Relaxed structures from a DFT study of these cases:
- a single Ag adatom on Cu(111)
- a 2-atom Ag cluster on Cu(111)
- a 3-atom Ag cluster on Cu(111)
- a 4-atom Ag cluster on Cu(111)
- a 5-atom Ag cluster on Cu(111)
- a 6-atom Ag cluster on Cu(111)

They can include metastable forms and reference structures, such as a clean host or a free molecule. Learned potentials proposed many of the starting structures, and made any amorphous part.

A slab (Ag3Cu64), relaxed in r2SCAN+rVV10 with the first 32 atoms held:
67
Lattice="10.0709 0 0 5.0354 8.7217 0 0 0 24.7" pbc="T T F"
Cu 1.259 0.727 2
Cu 3.777 0.727 2
Cu 6.294 0.727 2
Cu 8.812 0.727 2
Cu 2.518 2.907 2
Cu 5.035 2.907 2
Cu 7.553 2.907 2
Cu 10.071 2.907 2
Cu 3.777 5.088 2
Cu 6.294 5.088 2
Cu 8.812 5.088 2
Cu 11.33 5.088 2
Cu 5.035 7.268 2
Cu 7.553 7.268 2
Cu 10.071 7.268 2
Cu 12.589 7.268 2
Cu 2.518 1.454 4.056
Cu 5.035 1.454 4.056
Cu 7.553 1.454 4.056
Cu 10.071 1.454 4.056
Cu 3.777 3.634 4.056
Cu 6.294 3.634 4.056
Cu 8.812 3.634 4.056
Cu 11.33 3.634 4.056
Cu 5.035 5.814 4.056
Cu 7.553 5.814 4.056
Cu 10.071 5.814 4.056
Cu 12.589 5.814 4.056
Cu 6.294 7.995 4.056
Cu 8.812 7.995 4.056
Cu 11.33 7.995 4.056
Cu 13.848 7.995 4.056
Cu 3.778 2.18 6.099
Cu 6.294 2.184 6.105
Cu 8.81 2.18 6.099
Cu 11.33 2.186 6.07
Cu 5.04 4.36 6.082
Cu 7.549 4.36 6.082
Cu 10.076 4.357 6.069
Cu 12.583 4.357 6.07
Cu 3.778 6.546 6.082
Cu 6.294 6.541 6.09
Cu 8.81 6.546 6.082
Cu 11.33 6.543 6.098
Cu 5.033 8.718 6.082
Cu 7.556 8.718 6.082
Cu 10.068 8.72 6.104
Cu 12.592 8.72 6.104
Cu 3.774 0.734 8.146
Cu 6.294 0.727 8.126
Cu 8.815 0.734 8.146
Cu 1.259 0.779 8.07
Cu 2.513 2.91 8.121
Cu 5.028 2.907 8.147
Cu 7.561 2.907 8.146
Cu 10.076 2.91 8.121
Cu 3.731 5.061 8.068
Cu 6.295 5.053 8.117
Cu 8.858 5.061 8.068
Cu 11.33 5.082 8.12
Cu 5.005 7.285 8.118
Cu 7.584 7.285 8.118
Cu 10.075 7.262 8.146
Cu 12.584 7.263 8.146
Ag 4.891 5.729 10.221
Ag 7.699 5.729 10.221
Ag 6.295 8.161 10.221

A slab (Ag3Cu64), relaxed in r2SCAN+rVV10 with the first 32 atoms held:
67
Lattice="10.0709 0 0 5.0354 8.7217 0 0 0 24.7" pbc="T T F"
Cu 1.259 0.727 2
Cu 3.777 0.727 2
Cu 6.294 0.727 2
Cu 8.812 0.727 2
Cu 2.518 2.907 2
Cu 5.035 2.907 2
Cu 7.553 2.907 2
Cu 10.071 2.907 2
Cu 3.777 5.088 2
Cu 6.294 5.088 2
Cu 8.812 5.088 2
Cu 11.33 5.088 2
Cu 5.035 7.268 2
Cu 7.553 7.268 2
Cu 10.071 7.268 2
Cu 12.589 7.268 2
Cu 2.518 1.454 4.056
Cu 5.035 1.454 4.056
Cu 7.553 1.454 4.056
Cu 10.071 1.454 4.056
Cu 3.777 3.634 4.056
Cu 6.294 3.634 4.056
Cu 8.812 3.634 4.056
Cu 11.33 3.634 4.056
Cu 5.035 5.814 4.056
Cu 7.553 5.814 4.056
Cu 10.071 5.814 4.056
Cu 12.589 5.814 4.056
Cu 6.294 7.995 4.056
Cu 8.812 7.995 4.056
Cu 11.33 7.995 4.056
Cu 13.848 7.995 4.056
Cu 2.515 0.004 6.076
Cu 5.036 0 6.077
Cu 7.549 0 6.097
Cu 1.258 2.177 6.095
Cu 3.776 2.182 6.083
Cu 6.292 2.177 6.097
Cu 8.811 2.18 6.088
Cu 2.521 4.362 6.092
Cu 5.03 4.358 6.082
Cu 7.552 4.362 6.093
Cu 10.068 4.361 6.094
Cu 6.29 6.539 6.069
Cu 8.814 6.537 6.076
Cu 11.33 6.54 6.083
Cu 13.842 6.538 6.081
Cu 5.036 8.72 6.092
Cu 1.258 0.726 8.139
Cu 6.284 0.721 8.149
Cu 8.805 0.729 8.121
Cu 3.785 0.752 8.105
Cu 2.515 2.912 8.12
Cu 5.032 2.908 8.122
Cu 7.551 2.901 8.121
Cu 10.068 2.905 8.124
Cu 3.778 5.089 8.144
Cu 6.279 5.064 8.11
Cu 8.811 5.087 8.138
Cu 11.332 5.083 8.119
Cu 5.007 7.267 8.108
Cu 7.548 7.264 8.06
Cu 10.097 7.263 8.105
Cu 12.588 7.265 8.122
Ag 6.332 6.568 10.23
Ag 8.775 7.974 10.22
Ag 7.577 7.245 12.483

A slab (Ag3Cu64), relaxed in RPBE with the first 32 atoms held:
67
Lattice="10.3891 0 0 5.1946 8.9972 0 0 0 25.4805" pbc="T T F"
Cu 1.299 0.75 2.063
Cu 3.896 0.75 2.063
Cu 6.493 0.75 2.063
Cu 9.091 0.75 2.063
Cu 2.598 2.999 2.063
Cu 5.194 2.999 2.063
Cu 7.792 2.999 2.063
Cu 10.389 2.999 2.063
Cu 3.896 5.249 2.063
Cu 6.493 5.249 2.063
Cu 9.091 5.249 2.063
Cu 11.688 5.249 2.063
Cu 5.194 7.498 2.063
Cu 7.792 7.498 2.063
Cu 10.389 7.498 2.063
Cu 12.987 7.498 2.063
Cu 2.598 1.5 4.184
Cu 5.194 1.5 4.184
Cu 7.792 1.5 4.184
Cu 10.389 1.5 4.184
Cu 3.896 3.749 4.184
Cu 6.493 3.749 4.184
Cu 9.091 3.749 4.184
Cu 11.688 3.749 4.184
Cu 5.194 5.998 4.184
Cu 7.792 5.998 4.184
Cu 10.389 5.998 4.184
Cu 12.987 5.998 4.184
Cu 6.493 8.248 4.184
Cu 9.091 8.248 4.184
Cu 11.688 8.248 4.184
Cu 14.286 8.248 4.184
Cu 1.299 2.249 6.256
Cu 3.898 2.248 6.278
Cu 9.089 2.248 6.278
Cu 6.493 2.254 6.284
Cu 2.598 4.499 6.256
Cu 5.202 4.502 6.272
Cu 7.784 4.502 6.271
Cu 10.389 4.499 6.256
Cu 6.493 6.748 6.284
Cu 3.902 6.753 6.271
Cu 9.084 6.753 6.271
Cu 11.688 6.75 6.278
Cu 5.193 8.989 6.271
Cu 7.793 8.989 6.271
Cu 10.385 8.995 6.284
Cu 12.99 8.995 6.284
Cu 1.299 0.794 8.327
Cu 3.857 5.226 8.327
Cu 9.129 5.226 8.327
Cu 6.493 0.75 8.363
Cu 3.895 0.757 8.381
Cu 9.092 0.757 8.381
Cu 2.592 3.002 8.353
Cu 5.188 2.997 8.381
Cu 7.799 2.997 8.381
Cu 10.394 3.002 8.353
Cu 6.493 5.215 8.386
Cu 11.688 5.243 8.353
Cu 5.165 7.515 8.386
Cu 7.821 7.515 8.386
Cu 10.395 7.493 8.381
Cu 12.981 7.493 8.381
Ag 5.044 5.91 10.569
Ag 7.943 5.91 10.569
Ag 6.493 8.422 10.569

A slab (Ag3Cu64), relaxed in PBEsol with the first 32 atoms held:
67
Lattice="10.08 0 0 5.04 8.7295 0 0 0 24.7222" pbc="T T F"
Cu 1.26 0.728 2.002
Cu 3.78 0.728 2.002
Cu 6.3 0.728 2.002
Cu 8.82 0.728 2.002
Cu 2.52 2.91 2.002
Cu 5.04 2.91 2.002
Cu 7.56 2.91 2.002
Cu 10.08 2.91 2.002
Cu 3.78 5.093 2.002
Cu 6.3 5.093 2.002
Cu 8.82 5.093 2.002
Cu 11.34 5.093 2.002
Cu 5.04 7.275 2.002
Cu 7.56 7.275 2.002
Cu 10.08 7.275 2.002
Cu 12.6 7.275 2.002
Cu 2.52 1.455 4.06
Cu 5.04 1.455 4.06
Cu 7.56 1.455 4.06
Cu 10.08 1.455 4.06
Cu 3.78 3.637 4.06
Cu 6.3 3.637 4.06
Cu 8.82 3.637 4.06
Cu 11.34 3.637 4.06
Cu 5.04 5.819 4.06
Cu 7.56 5.819 4.06
Cu 10.08 5.819 4.06
Cu 12.6 5.819 4.06
Cu 6.3 8.002 4.06
Cu 8.82 8.002 4.06
Cu 11.34 8.002 4.06
Cu 13.861 8.002 4.06
Cu 3.782 2.181 6.102
Cu 6.3 2.186 6.108
Cu 8.818 2.181 6.102
Cu 11.34 2.187 6.075
Cu 5.045 4.365 6.088
Cu 7.556 4.364 6.088
Cu 10.084 4.362 6.074
Cu 12.596 4.362 6.074
Cu 6.3 6.547 6.096
Cu 11.34 6.55 6.102
Cu 3.782 6.551 6.088
Cu 8.818 6.551 6.087
Cu 5.038 8.726 6.088
Cu 7.562 8.726 6.088
Cu 10.077 8.728 6.108
Cu 12.603 8.728 6.108
Cu 3.777 0.735 8.149
Cu 6.3 0.728 8.127
Cu 8.823 0.735 8.15
Cu 1.26 0.78 8.079
Cu 2.515 2.913 8.122
Cu 5.033 2.909 8.15
Cu 7.568 2.909 8.15
Cu 10.085 2.913 8.121
Cu 3.734 5.066 8.079
Cu 6.3 5.056 8.124
Cu 8.866 5.066 8.079
Cu 11.34 5.087 8.121
Cu 5.008 7.293 8.124
Cu 7.592 7.293 8.124
Cu 10.085 7.269 8.149
Cu 12.595 7.269 8.149
Ag 4.907 5.741 10.216
Ag 7.694 5.742 10.216
Ag 6.3 8.155 10.216

A slab (Ag3Cu64), relaxed in RPBE with the first 32 atoms held:
67
Lattice="10.3891 0 0 5.1946 8.9972 0 0 0 25.4805" pbc="T T F"
Cu 1.299 0.75 2.063
Cu 3.896 0.75 2.063
Cu 6.493 0.75 2.063
Cu 9.091 0.75 2.063
Cu 2.598 2.999 2.063
Cu 5.194 2.999 2.063
Cu 7.792 2.999 2.063
Cu 10.389 2.999 2.063
Cu 3.896 5.249 2.063
Cu 6.493 5.249 2.063
Cu 9.091 5.249 2.063
Cu 11.688 5.249 2.063
Cu 5.194 7.498 2.063
Cu 7.792 7.498 2.063
Cu 10.389 7.498 2.063
Cu 12.987 7.498 2.063
Cu 2.598 1.5 4.184
Cu 5.194 1.5 4.184
Cu 7.792 1.5 4.184
Cu 10.389 1.5 4.184
Cu 3.896 3.749 4.184
Cu 6.493 3.749 4.184
Cu 9.091 3.749 4.184
Cu 11.688 3.749 4.184
Cu 5.194 5.998 4.184
Cu 7.792 5.998 4.184
Cu 10.389 5.998 4.184
Cu 12.987 5.998 4.184
Cu 6.493 8.248 4.184
Cu 9.091 8.248 4.184
Cu 11.688 8.248 4.184
Cu 14.286 8.248 4.184
Cu 2.597 0.002 6.268
Cu 5.196 0.001 6.266
Cu 7.789 0.001 6.281
Cu 1.299 2.247 6.278
Cu 3.896 2.245 6.273
Cu 6.492 2.247 6.281
Cu 9.091 2.25 6.272
Cu 2.603 4.502 6.276
Cu 5.194 4.499 6.27
Cu 7.789 4.503 6.282
Cu 10.386 4.501 6.279
Cu 3.896 6.747 6.27
Cu 6.495 6.749 6.262
Cu 9.092 6.747 6.269
Cu 11.685 6.75 6.273
Cu 5.197 8.993 6.281
Cu 7.788 7.496 8.334
Cu 6.488 0.747 8.39
Cu 1.298 0.754 8.378
Cu 3.908 0.767 8.371
Cu 9.087 0.752 8.364
Cu 2.597 3.004 8.362
Cu 5.194 3.001 8.362
Cu 7.792 2.995 8.364
Cu 10.388 2.999 8.368
Cu 3.896 5.249 8.388
Cu 6.479 5.235 8.373
Cu 9.093 5.247 8.383
Cu 11.692 5.246 8.362
Cu 5.176 7.492 8.374
Cu 10.41 7.499 8.37
Cu 12.988 7.496 8.362
Ag 6.553 6.778 10.597
Ag 9.043 8.216 10.588
Ag 7.854 7.414 12.947

A slab (Ag3Cu64), relaxed in PBEsol with the first 32 atoms held:
67
Lattice="10.08 0 0 5.04 8.7295 0 0 0 24.7222" pbc="T T F"
Cu 1.26 0.728 2.002
Cu 3.78 0.728 2.002
Cu 6.3 0.728 2.002
Cu 8.82 0.728 2.002
Cu 2.52 2.91 2.002
Cu 5.04 2.91 2.002
Cu 7.56 2.91 2.002
Cu 10.08 2.91 2.002
Cu 3.78 5.093 2.002
Cu 6.3 5.093 2.002
Cu 8.82 5.093 2.002
Cu 11.34 5.093 2.002
Cu 5.04 7.275 2.002
Cu 7.56 7.275 2.002
Cu 10.08 7.275 2.002
Cu 12.6 7.275 2.002
Cu 2.52 1.455 4.06
Cu 5.04 1.455 4.06
Cu 7.56 1.455 4.06
Cu 10.08 1.455 4.06
Cu 3.78 3.637 4.06
Cu 6.3 3.637 4.06
Cu 8.82 3.637 4.06
Cu 11.34 3.637 4.06
Cu 5.04 5.819 4.06
Cu 7.56 5.819 4.06
Cu 10.08 5.819 4.06
Cu 12.6 5.819 4.06
Cu 6.3 8.002 4.06
Cu 8.82 8.002 4.06
Cu 11.34 8.002 4.06
Cu 13.861 8.002 4.06
Cu 2.519 0.005 6.082
Cu 5.042 0.001 6.084
Cu 7.557 0 6.102
Cu 1.26 2.179 6.1
Cu 3.78 2.183 6.09
Cu 6.299 2.179 6.102
Cu 8.82 2.182 6.093
Cu 2.525 4.367 6.097
Cu 5.037 4.363 6.088
Cu 7.559 4.367 6.099
Cu 10.078 4.366 6.099
Cu 6.297 6.545 6.076
Cu 8.824 6.544 6.082
Cu 11.341 6.547 6.089
Cu 13.857 6.545 6.088
Cu 5.042 8.728 6.099
Cu 1.262 0.727 8.146
Cu 8.815 0.73 8.125
Cu 3.791 0.753 8.117
Cu 2.519 2.915 8.123
Cu 5.039 2.912 8.126
Cu 7.56 2.904 8.125
Cu 10.078 2.909 8.127
Cu 3.782 5.093 8.149
Cu 6.286 5.071 8.122
Cu 8.821 5.093 8.145
Cu 11.344 5.089 8.123
Cu 5.014 7.273 8.121
Cu 7.556 7.272 8.065
Cu 10.108 7.271 8.117
Cu 12.601 7.272 8.126
Cu 6.292 0.723 8.153
Ag 6.356 6.581 10.229
Ag 8.772 7.974 10.219
Ag 7.586 7.256 12.477

A slab (Ag4Cu64), relaxed in r2SCAN+rVV10 with the first 32 atoms held:
68
Lattice="10.0709 0 0 5.0354 8.7217 0 0 0 24.7" pbc="T T F"
Cu 1.259 0.727 2
Cu 3.777 0.727 2
Cu 6.294 0.727 2
Cu 8.812 0.727 2
Cu 2.518 2.907 2
Cu 5.035 2.907 2
Cu 7.553 2.907 2
Cu 10.071 2.907 2
Cu 3.777 5.088 2
Cu 6.294 5.088 2
Cu 8.812 5.088 2
Cu 11.33 5.088 2
Cu 5.035 7.268 2
Cu 7.553 7.268 2
Cu 10.071 7.268 2
Cu 12.589 7.268 2
Cu 2.518 1.454 4.056
Cu 5.035 1.454 4.056
Cu 7.553 1.454 4.056
Cu 10.071 1.454 4.056
Cu 3.777 3.634 4.056
Cu 6.294 3.634 4.056
Cu 8.812 3.634 4.056
Cu 11.33 3.634 4.056
Cu 5.035 5.814 4.056
Cu 7.553 5.814 4.056
Cu 10.071 5.814 4.056
Cu 12.589 5.814 4.056
Cu 6.294 7.995 4.056
Cu 8.812 7.995 4.056
Cu 11.33 7.995 4.056
Cu 13.848 7.995 4.056
Cu 2.52 0.003 6.075
Cu 7.555 0 6.116
Cu 10.07 0.005 6.088
Cu 1.263 2.179 6.065
Cu 3.777 2.18 6.076
Cu 6.3 2.18 6.088
Cu 8.806 2.182 6.075
Cu 5.04 4.366 6.086
Cu 7.547 4.366 6.107
Cu 10.067 4.367 6.076
Cu 12.584 4.361 6.088
Cu 3.778 6.542 6.085
Cu 6.293 6.536 6.085
Cu 8.817 6.539 6.087
Cu 11.331 6.541 6.117
Cu 10.076 8.72 6.102
Cu 1.269 0.737 8.111
Cu 3.777 0.729 8.122
Cu 8.818 0.738 8.148
Cu 2.515 2.896 8.111
Cu 4.998 2.88 8.091
Cu 7.564 2.872 8.122
Cu 10.114 2.882 8.06
Cu 3.733 5.068 8.102
Cu 6.261 5.108 8.148
Cu 8.847 5.101 8.12
Cu 11.322 5.078 8.15
Cu 5.032 7.316 8.104
Cu 7.559 7.319 8.088
Cu 6.291 0.728 8.154
Cu 10.07 7.274 8.155
Cu 12.601 7.262 8.161
Ag 9.006 3.54 10.231
Ag 4.801 5.947 10.249
Ag 6.205 3.504 10.267
Ag 7.619 5.971 10.267

A slab (Ag4Cu64), relaxed in r2SCAN+rVV10 with the first 32 atoms held:
68
Lattice="10.0709 0 0 5.0354 8.7217 0 0 0 24.7" pbc="T T F"
Cu 1.259 0.727 2
Cu 3.777 0.727 2
Cu 6.294 0.727 2
Cu 8.812 0.727 2
Cu 2.518 2.907 2
Cu 5.035 2.907 2
Cu 7.553 2.907 2
Cu 10.071 2.907 2
Cu 3.777 5.088 2
Cu 6.294 5.088 2
Cu 8.812 5.088 2
Cu 11.33 5.088 2
Cu 5.035 7.268 2
Cu 7.553 7.268 2
Cu 10.071 7.268 2
Cu 12.589 7.268 2
Cu 2.518 1.454 4.056
Cu 5.035 1.454 4.056
Cu 7.553 1.454 4.056
Cu 10.071 1.454 4.056
Cu 3.777 3.634 4.056
Cu 6.294 3.634 4.056
Cu 8.812 3.634 4.056
Cu 11.33 3.634 4.056
Cu 5.035 5.814 4.056
Cu 7.553 5.814 4.056
Cu 10.071 5.814 4.056
Cu 12.589 5.814 4.056
Cu 6.294 7.995 4.056
Cu 8.812 7.995 4.056
Cu 11.33 7.995 4.056
Cu 13.848 7.995 4.056
Cu 5.038 0 6.074
Cu 3.783 2.184 6.093
Cu 6.302 2.186 6.08
Cu 8.813 2.18 6.093
Cu 11.327 2.188 6.079
Cu 2.518 4.364 6.075
Cu 5.044 4.365 6.08
Cu 7.557 4.363 6.114
Cu 10.068 4.361 6.092
Cu 6.294 6.543 6.093
Cu 8.81 6.538 6.091
Cu 11.332 6.542 6.08
Cu 13.843 6.551 6.104
Cu 7.558 8.716 6.079
Cu 12.594 8.714 6.104
Cu 15.102 8.72 6.081
Cu 3.778 0.738 8.115
Cu 1.304 0.753 8.071
Cu 6.259 0.759 8.092
Cu 8.825 0.759 8.128
Cu 2.528 2.903 8.115
Cu 5.044 2.913 8.121
Cu 7.555 2.91 8.15
Cu 10.078 2.903 8.141
Cu 3.788 5.042 8.093
Cu 11.335 5.045 8.102
Cu 6.299 5.087 8.149
Cu 5.069 7.262 8.128
Cu 7.552 7.276 8.141
Cu 10.035 7.294 8.1
Cu 8.828 5.097 8.159
Cu 12.559 7.252 8.151
Ag 0.181 0.104 10.245
Ag 7.451 0.131 10.277
Ag 3.832 6.391 10.277
Ag 11.082 6.404 10.253

A slab (Ag4Cu64), relaxed in r2SCAN+rVV10 with the first 32 atoms held:
68
Lattice="10.0709 0 0 5.0354 8.7217 0 0 0 24.7" pbc="T T F"
Cu 1.259 0.727 2
Cu 3.777 0.727 2
Cu 6.294 0.727 2
Cu 8.812 0.727 2
Cu 2.518 2.907 2
Cu 5.035 2.907 2
Cu 7.553 2.907 2
Cu 10.071 2.907 2
Cu 3.777 5.088 2
Cu 6.294 5.088 2
Cu 8.812 5.088 2
Cu 11.33 5.088 2
Cu 5.035 7.268 2
Cu 7.553 7.268 2
Cu 10.071 7.268 2
Cu 12.589 7.268 2
Cu 2.518 1.454 4.056
Cu 5.035 1.454 4.056
Cu 7.553 1.454 4.056
Cu 10.071 1.454 4.056
Cu 3.777 3.634 4.056
Cu 6.294 3.634 4.056
Cu 8.812 3.634 4.056
Cu 11.33 3.634 4.056
Cu 5.035 5.814 4.056
Cu 7.553 5.814 4.056
Cu 10.071 5.814 4.056
Cu 12.589 5.814 4.056
Cu 6.294 7.995 4.056
Cu 8.812 7.995 4.056
Cu 11.33 7.995 4.056
Cu 13.848 7.995 4.056
Cu 2.519 0.002 6.082
Cu 10.07 0.002 6.082
Cu 1.259 2.181 6.082
Cu 3.777 2.179 6.083
Cu 6.295 2.174 6.078
Cu 8.813 2.179 6.083
Cu 5.04 4.363 6.081
Cu 7.55 4.363 6.08
Cu 10.073 4.361 6.083
Cu 12.588 4.362 6.083
Cu 6.295 6.537 6.08
Cu 8.818 6.544 6.078
Cu 11.33 6.546 6.115
Cu 13.842 6.544 6.078
Cu 10.075 8.719 6.115
Cu 12.585 8.72 6.114
Cu 1.259 0.738 8.115
Cu 3.774 0.729 8.131
Cu 8.816 0.729 8.131
Cu 2.509 2.902 8.115
Cu 5.01 2.884 8.098
Cu 7.58 2.884 8.098
Cu 10.08 2.902 8.115
Cu 3.744 5.076 8.098
Cu 6.295 5.089 8.125
Cu 8.846 5.076 8.097
Cu 11.33 5.084 8.131
Cu 5.029 7.304 8.096
Cu 7.56 7.304 8.096
Cu 6.295 0.739 8.168
Cu 10.06 7.261 8.171
Cu 12.6 7.262 8.169
Ag 6.296 3.449 10.249
Ag 4.871 5.917 10.249
Ag 7.726 5.918 10.249
Ag 6.299 5.097 12.424

A slab (Ag4Cu64), relaxed in r2SCAN+rVV10 with the first 32 atoms held:
68
Lattice="10.0709 0 0 5.0354 8.7217 0 0 0 24.7" pbc="T T F"
Cu 1.259 0.727 2
Cu 3.777 0.727 2
Cu 6.294 0.727 2
Cu 8.812 0.727 2
Cu 2.518 2.907 2
Cu 5.035 2.907 2
Cu 7.553 2.907 2
Cu 10.071 2.907 2
Cu 3.777 5.088 2
Cu 6.294 5.088 2
Cu 8.812 5.088 2
Cu 11.33 5.088 2
Cu 5.035 7.268 2
Cu 7.553 7.268 2
Cu 10.071 7.268 2
Cu 12.589 7.268 2
Cu 2.518 1.454 4.056
Cu 5.035 1.454 4.056
Cu 7.553 1.454 4.056
Cu 10.071 1.454 4.056
Cu 3.777 3.634 4.056
Cu 6.294 3.634 4.056
Cu 8.812 3.634 4.056
Cu 11.33 3.634 4.056
Cu 5.035 5.814 4.056
Cu 7.553 5.814 4.056
Cu 10.071 5.814 4.056
Cu 12.589 5.814 4.056
Cu 6.294 7.995 4.056
Cu 8.812 7.995 4.056
Cu 11.33 7.995 4.056
Cu 13.848 7.995 4.056
Cu 0.018 0.004 6.076
Cu 2.526 0.004 6.075
Cu 5.05 0.004 6.077
Cu 7.565 0.004 6.076
Cu 1.272 2.189 6.102
Cu 3.787 2.19 6.077
Cu 6.307 2.187 6.081
Cu 8.827 2.19 6.077
Cu 2.535 4.366 6.106
Cu 5.045 4.368 6.077
Cu 7.569 4.368 6.077
Cu 10.081 4.366 6.106
Cu 3.789 6.548 6.102
Cu 8.827 6.547 6.102
Cu 6.308 6.554 6.076
Cu 11.343 6.553 6.106
Cu 1.272 0.729 8.127
Cu 3.752 0.712 8.079
Cu 6.308 0.704 8.102
Cu 8.863 0.712 8.079
Cu 2.531 2.906 8.15
Cu 5.022 2.929 8.103
Cu 7.592 2.929 8.102
Cu 10.083 2.906 8.149
Cu 3.797 5.098 8.15
Cu 6.307 5.138 8.079
Cu 8.818 5.098 8.149
Cu 11.343 5.095 8.127
Cu 5.053 7.277 8.127
Cu 7.562 7.277 8.127
Cu 10.077 7.279 8.15
Cu 12.609 7.279 8.15
Ag 4.893 1.367 10.242
Ag 7.723 1.371 10.242
Ag 6.305 3.82 10.242
Ag 6.307 2.186 12.425

A slab (Ag4Cu64), relaxed in RPBE with the first 32 atoms held:
68
Lattice="10.3891 0 0 5.1946 8.9972 0 0 0 25.4805" pbc="T T F"
Cu 1.299 0.75 2.063
Cu 3.896 0.75 2.063
Cu 6.493 0.75 2.063
Cu 9.091 0.75 2.063
Cu 2.598 2.999 2.063
Cu 5.194 2.999 2.063
Cu 7.792 2.999 2.063
Cu 10.389 2.999 2.063
Cu 3.896 5.249 2.063
Cu 6.493 5.249 2.063
Cu 9.091 5.249 2.063
Cu 11.688 5.249 2.063
Cu 5.194 7.498 2.063
Cu 7.792 7.498 2.063
Cu 10.389 7.498 2.063
Cu 12.987 7.498 2.063
Cu 2.598 1.5 4.184
Cu 5.194 1.5 4.184
Cu 7.792 1.5 4.184
Cu 10.389 1.5 4.184
Cu 3.896 3.749 4.184
Cu 6.493 3.749 4.184
Cu 9.091 3.749 4.184
Cu 11.688 3.749 4.184
Cu 5.194 5.998 4.184
Cu 7.792 5.998 4.184
Cu 10.389 5.998 4.184
Cu 12.987 5.998 4.184
Cu 6.493 8.248 4.184
Cu 9.091 8.248 4.184
Cu 11.688 8.248 4.184
Cu 14.286 8.248 4.184
Cu 11.686 2.25 6.25
Cu 7.792 0 6.297
Cu 10.387 -0.001 6.273
Cu 3.899 2.251 6.261
Cu 6.501 2.252 6.277
Cu 9.081 2.254 6.264
Cu 5.202 4.505 6.278
Cu 7.782 4.504 6.304
Cu 10.38 4.504 6.264
Cu 12.986 4.501 6.273
Cu 3.897 6.747 6.271
Cu 6.491 6.739 6.278
Cu 9.092 6.74 6.276
Cu 11.688 6.747 6.297
Cu 7.792 8.994 6.26
Cu 10.393 8.995 6.283
Cu 1.307 0.759 8.344
Cu 2.593 2.987 8.345
Cu 5.16 2.972 8.344
Cu 10.426 2.978 8.315
Cu 7.798 7.543 8.342
Cu 6.488 0.749 8.391
Cu 3.894 0.751 8.356
Cu 9.095 0.759 8.382
Cu 7.801 2.964 8.388
Cu 3.854 5.233 8.357
Cu 11.681 5.239 8.384
Cu 6.454 5.271 8.423
Cu 9.124 5.261 8.387
Cu 5.188 7.541 8.358
Cu 10.387 7.504 8.391
Cu 12.995 7.492 8.399
Ag 6.396 3.614 10.612
Ag 9.286 3.646 10.579
Ag 4.947 6.138 10.596
Ag 7.857 6.157 10.611

A slab (Ag4Cu64), relaxed in PBEsol with the first 32 atoms held:
68
Lattice="10.08 0 0 5.04 8.7295 0 0 0 24.7222" pbc="T T F"
Cu 1.26 0.728 2.002
Cu 3.78 0.728 2.002
Cu 6.3 0.728 2.002
Cu 8.82 0.728 2.002
Cu 2.52 2.91 2.002
Cu 5.04 2.91 2.002
Cu 7.56 2.91 2.002
Cu 10.08 2.91 2.002
Cu 3.78 5.093 2.002
Cu 6.3 5.093 2.002
Cu 8.82 5.093 2.002
Cu 11.34 5.093 2.002
Cu 5.04 7.275 2.002
Cu 7.56 7.275 2.002
Cu 10.08 7.275 2.002
Cu 12.6 7.275 2.002
Cu 2.52 1.455 4.06
Cu 5.04 1.455 4.06
Cu 7.56 1.455 4.06
Cu 10.08 1.455 4.06
Cu 3.78 3.637 4.06
Cu 6.3 3.637 4.06
Cu 8.82 3.637 4.06
Cu 11.34 3.637 4.06
Cu 5.04 5.819 4.06
Cu 7.56 5.819 4.06
Cu 10.08 5.819 4.06
Cu 12.6 5.819 4.06
Cu 6.3 8.002 4.06
Cu 8.82 8.002 4.06
Cu 11.34 8.002 4.06
Cu 13.861 8.002 4.06
Cu 2.521 0.001 6.08
Cu 7.561 0 6.121
Cu 10.078 0.004 6.093
Cu 1.263 2.181 6.07
Cu 3.78 2.182 6.082
Cu 6.305 2.182 6.094
Cu 8.813 2.183 6.082
Cu 5.044 4.369 6.092
Cu 7.553 4.369 6.113
Cu 10.076 4.37 6.082
Cu 12.596 4.365 6.093
Cu 3.78 6.547 6.092
Cu 6.298 6.542 6.091
Cu 8.823 6.544 6.093
Cu 11.341 6.547 6.121
Cu 10.085 8.727 6.106
Cu 1.268 0.737 8.114
Cu 3.779 0.729 8.126
Cu 2.516 2.898 8.114
Cu 5.001 2.882 8.101
Cu 7.568 2.873 8.128
Cu 10.122 2.885 8.07
Cu 3.736 5.072 8.111
Cu 8.854 5.106 8.127
Cu 5.036 7.322 8.112
Cu 7.565 7.324 8.098
Cu 6.295 0.727 8.16
Cu 8.825 0.738 8.154
Cu 6.266 5.112 8.153
Cu 11.332 5.082 8.155
Cu 10.078 7.28 8.16
Cu 12.611 7.268 8.168
Ag 8.991 3.55 10.224
Ag 4.827 5.941 10.242
Ag 6.215 3.518 10.263
Ag 7.619 5.962 10.263
